Relaxed structures from a DFT study of B at the Σ5 (210)[001] symmetric tilt grain boundary in fcc Cu

They can include metastable forms and reference structures, such as a clean host or a free molecule. Learned potentials proposed many of the starting structures, and made any amorphous part.

A bicrystal and its third vector (BCu180), relaxed in r2SCAN:
181
Lattice="10.727 0 0.0001 3.5757 7.9954 0.0001 0.0002 0.0003 24.7261" pbc="T T T"
Cu 2.682 3.896 0
Cu 6.262 3.894 0
Cu 9.832 3.897 0
Cu 4.472 7.894 0
Cu 8.046 7.89 0
Cu 11.624 7.893 0
Cu 4.469 2.348 1.133
Cu 8.047 2.349 1.133
Cu 11.62 2.35 1.133
Cu 6.257 6.347 1.133
Cu 9.833 6.349 1.132
Cu 13.409 6.348 1.133
Cu 2.68 0.762 1.67
Cu 6.259 0.761 1.669
Cu 9.834 0.763 1.672
Cu 4.47 4.759 1.668
Cu 8.046 4.76 1.672
Cu 11.621 4.76 1.67
Cu 2.682 3.195 2.56
Cu 6.257 3.195 2.559
Cu 9.834 3.196 2.562
Cu 4.469 7.193 2.562
Cu 8.044 7.192 2.562
Cu 11.623 7.192 2.562
Cu 0.893 1.556 3.403
Cu 4.47 1.554 3.405
Cu 8.046 1.556 3.403
Cu 2.684 5.554 3.401
Cu 6.255 5.554 3.402
Cu 9.834 5.555 3.399
Cu 4.469 3.973 4.153
Cu 8.043 3.975 4.151
Cu 11.622 3.977 4.153
Cu 6.256 7.972 4.156
Cu 9.833 7.971 4.156
Cu 13.409 7.974 4.159
Cu 2.683 2.376 4.966
Cu 6.256 2.375 4.966
Cu 9.833 2.379 4.967
Cu 4.468 6.375 4.97
Cu 8.042 6.373 4.965
Cu 11.625 6.376 4.967
Cu 0.896 0.775 5.783
Cu 4.468 0.769 5.787
Cu 8.044 0.773 5.784
Cu 2.686 4.772 5.782
Cu 6.253 4.77 5.78
Cu 9.832 4.773 5.769
Cu 8.037 3.178 6.55
Cu 4.469 3.174 6.559
Cu 11.627 3.18 6.551
Cu 6.256 7.174 6.563
Cu 9.829 7.171 6.559
Cu 13.412 7.179 6.566
Cu 2.687 1.572 7.375
Cu 6.249 1.569 7.374
Cu 9.832 1.578 7.367
Cu 4.472 5.569 7.381
Cu 8.037 5.574 7.367
Cu 11.624 5.574 7.366
Cu 9.832 3.982 8.149
Cu 2.689 3.974 8.188
Cu 6.248 3.973 8.186
Cu 4.478 7.969 8.187
Cu 8.041 7.968 8.203
Cu 11.613 7.966 8.185
Cu 4.468 2.389 8.95
Cu 8.029 2.394 8.922
Cu 11.634 2.394 8.923
Cu 9.827 6.39 8.939
Cu 13.415 6.382 8.947
Cu 6.253 6.39 8.955
Cu 9.835 0.729 9.733
Cu 2.665 0.759 9.805
Cu 6.265 0.758 9.8
Cu 4.47 4.743 9.804
Cu 8.041 4.768 9.764
Cu 11.62 4.763 9.765
Cu 9.83 3.225 10.543
Cu 2.665 3.179 10.682
Cu 6.272 3.179 10.682
Cu 4.474 7.158 10.688
Cu 8.035 7.2 10.687
Cu 11.62 7.177 10.663
Cu 0.841 1.595 11.212
Cu 4.469 1.609 11.226
Cu 8.093 1.595 11.211
Cu 2.657 5.576 11.23
Cu 6.285 5.574 11.231
Cu 9.825 5.629 11.22
Cu 9.827 0.001 12.363
Cu 2.666 0.066 12.363
Cu 6.269 0.065 12.363
B 9.829 2.205 12.363
Cu 4.467 4.046 12.363
Cu 8.142 3.98 12.363
Cu 11.515 3.985 12.363
Cu 0.841 1.595 13.513
Cu 4.469 1.609 13.499
Cu 8.094 1.595 13.515
Cu 2.657 5.576 13.496
Cu 6.285 5.574 13.495
Cu 9.825 5.629 13.505
Cu 2.665 3.179 14.043
Cu 6.272 3.179 14.044
Cu 4.474 7.158 14.037
Cu 8.035 7.2 14.039
Cu 11.62 7.177 14.063
Cu 9.83 3.225 14.182
Cu 2.665 0.759 14.921
Cu 6.265 0.758 14.926
Cu 4.47 4.743 14.922
Cu 9.836 0.729 14.992
Cu 8.041 4.768 14.962
Cu 11.62 4.764 14.961
Cu 4.468 2.389 15.776
Cu 8.029 2.394 15.803
Cu 11.635 2.394 15.802
Cu 6.254 6.39 15.771
Cu 9.827 6.39 15.786
Cu 13.415 6.382 15.779
Cu 2.69 3.974 16.538
Cu 6.249 3.973 16.539
Cu 4.478 7.969 16.538
Cu 8.041 7.969 16.523
Cu 11.613 7.966 16.541
Cu 9.832 3.982 16.576
Cu 2.687 1.572 17.35
Cu 4.472 5.569 17.344
Cu 6.249 1.569 17.351
Cu 9.832 1.579 17.358
Cu 8.037 5.574 17.358
Cu 11.624 5.574 17.359
Cu 4.469 3.174 18.166
Cu 8.037 3.178 18.176
Cu 11.627 3.18 18.174
Cu 6.256 7.174 18.162
Cu 9.829 7.171 18.166
Cu 13.412 7.179 18.16
Cu 0.896 0.775 18.942
Cu 4.468 0.769 18.938
Cu 8.044 0.773 18.941
Cu 2.686 4.772 18.944
Cu 6.253 4.77 18.945
Cu 9.832 4.773 18.957
Cu 2.683 2.376 19.759
Cu 6.256 2.375 19.76
Cu 9.833 2.379 19.759
Cu 4.468 6.375 19.756
Cu 8.042 6.373 19.76
Cu 11.625 6.376 19.759
Cu 4.469 3.974 20.573
Cu 8.043 3.975 20.575
Cu 11.623 3.977 20.573
Cu 6.256 7.972 20.569
Cu 9.833 7.971 20.569
Cu 13.409 7.974 20.567
Cu 0.893 1.556 21.322
Cu 4.47 1.554 21.321
Cu 8.046 1.556 21.322
Cu 2.684 5.554 21.325
Cu 6.255 5.554 21.323
Cu 9.834 5.555 21.327
Cu 2.682 3.195 22.165
Cu 6.257 3.195 22.166
Cu 9.834 3.196 22.164
Cu 4.469 7.194 22.164
Cu 8.044 7.192 22.164
Cu 11.623 7.192 22.163
Cu 2.68 0.762 23.055
Cu 6.259 0.761 23.055
Cu 9.834 0.763 23.053
Cu 4.47 4.759 23.057
Cu 8.046 4.76 23.054
Cu 11.621 4.76 23.055
Cu 4.469 2.348 23.592
Cu 8.047 2.349 23.592
Cu 11.62 2.351 23.592
Cu 6.257 6.347 23.593
Cu 9.834 6.349 23.593
Cu 13.409 6.348 23.593

A bicrystal and its third vector (BCu60), relaxed in r2SCAN:
61
Lattice="5.3635 -3.9977 -0.0001 1.7878 3.9977 0.0001 0 0.0006 24.8495" pbc="T T T"
Cu 0.888 -0.083 0
Cu 4.468 -0.084 0
Cu 2.682 -1.631 1.134
Cu 6.254 -1.633 1.133
Cu 4.467 -3.219 1.68
Cu 2.681 0.779 1.676
Cu 4.469 -0.786 2.567
Cu 2.679 3.21 2.565
Cu 0.891 1.575 3.408
Cu 4.469 1.574 3.406
Cu 2.679 -0.005 4.162
Cu 6.257 -0.006 4.162
Cu 4.469 -1.601 4.976
Cu 2.681 2.395 4.975
Cu 0.893 0.791 5.79
Cu 4.471 0.792 5.784
Cu 2.681 -0.806 6.569
Cu 6.261 -0.801 6.57
Cu 4.471 -2.403 7.38
Cu 2.682 1.589 7.38
Cu 0.904 -0.008 8.198
Cu 4.464 -0.006 8.183
Cu 2.666 -1.594 8.956
Cu 6.276 -1.598 8.957
Cu 4.478 -3.232 9.753
Cu 2.678 0.779 9.831
Cu 4.483 -0.772 10.594
Cu 2.673 3.18 10.705
Cu 0.857 1.574 11.274
Cu 4.515 1.643 11.262
B 4.494 -1.809 12.425
Cu 2.768 0.019 12.425
Cu 6.152 -0.029 12.425
Cu 0.857 1.575 13.577
Cu 4.515 1.643 13.588
Cu 2.673 3.18 14.145
Cu 4.483 -0.772 14.256
Cu 2.678 0.779 15.02
Cu 4.478 -3.232 15.097
Cu 2.666 -1.593 15.894
Cu 6.276 -1.598 15.893
Cu 0.904 -0.007 16.652
Cu 4.464 -0.005 16.667
Cu 4.471 -2.402 17.47
Cu 2.682 1.589 17.471
Cu 2.681 -0.805 18.281
Cu 6.261 -0.8 18.28
Cu 0.893 0.792 19.06
Cu 4.471 0.792 19.067
Cu 4.469 -1.6 19.874
Cu 2.681 2.395 19.876
Cu 2.68 -0.004 20.688
Cu 6.257 -0.005 20.688
Cu 0.891 1.576 21.442
Cu 4.469 1.575 21.444
Cu 4.469 -0.785 22.284
Cu 2.679 3.211 22.286
Cu 4.467 -3.219 23.17
Cu 2.681 0.779 23.175
Cu 2.682 -1.63 23.716
Cu 6.254 -1.633 23.717

A bicrystal and its third vector (BCu30), relaxed in r2SCAN:
31
Lattice="3.5757 0 0 -1.7878 3.9977 0.0001 -0.0001 0.0005 24.9783" pbc="T T T"
Cu -0.896 3.911 0.001
Cu 0.892 2.355 1.136
Cu 2.68 0.767 1.691
Cu -0.895 3.199 2.575
Cu 0.893 1.566 3.418
Cu 0.893 3.983 4.178
Cu -0.895 2.389 4.993
Cu 0.893 0.785 5.804
Cu 0.893 3.189 6.592
Cu 2.681 1.588 7.399
Cu -0.895 3.988 8.218
Cu 0.893 2.393 8.98
Cu 2.681 0.764 9.818
Cu -0.895 3.19 10.668
Cu 0.892 1.6 11.323
B -0.897 2.126 12.49
Cu 0.893 3.944 12.491
Cu 0.892 1.601 13.657
Cu -0.895 3.191 14.313
Cu 2.68 0.765 15.162
Cu 0.893 2.394 16.001
Cu -0.895 3.989 16.763
Cu 2.68 1.589 17.581
Cu 0.893 3.19 18.388
Cu 0.892 0.787 19.176
Cu -0.895 2.39 19.987
Cu 0.892 3.985 20.802
Cu 0.892 1.568 21.563
Cu -0.896 3.2 22.406
Cu 2.68 0.768 23.289
Cu 0.892 2.356 23.844
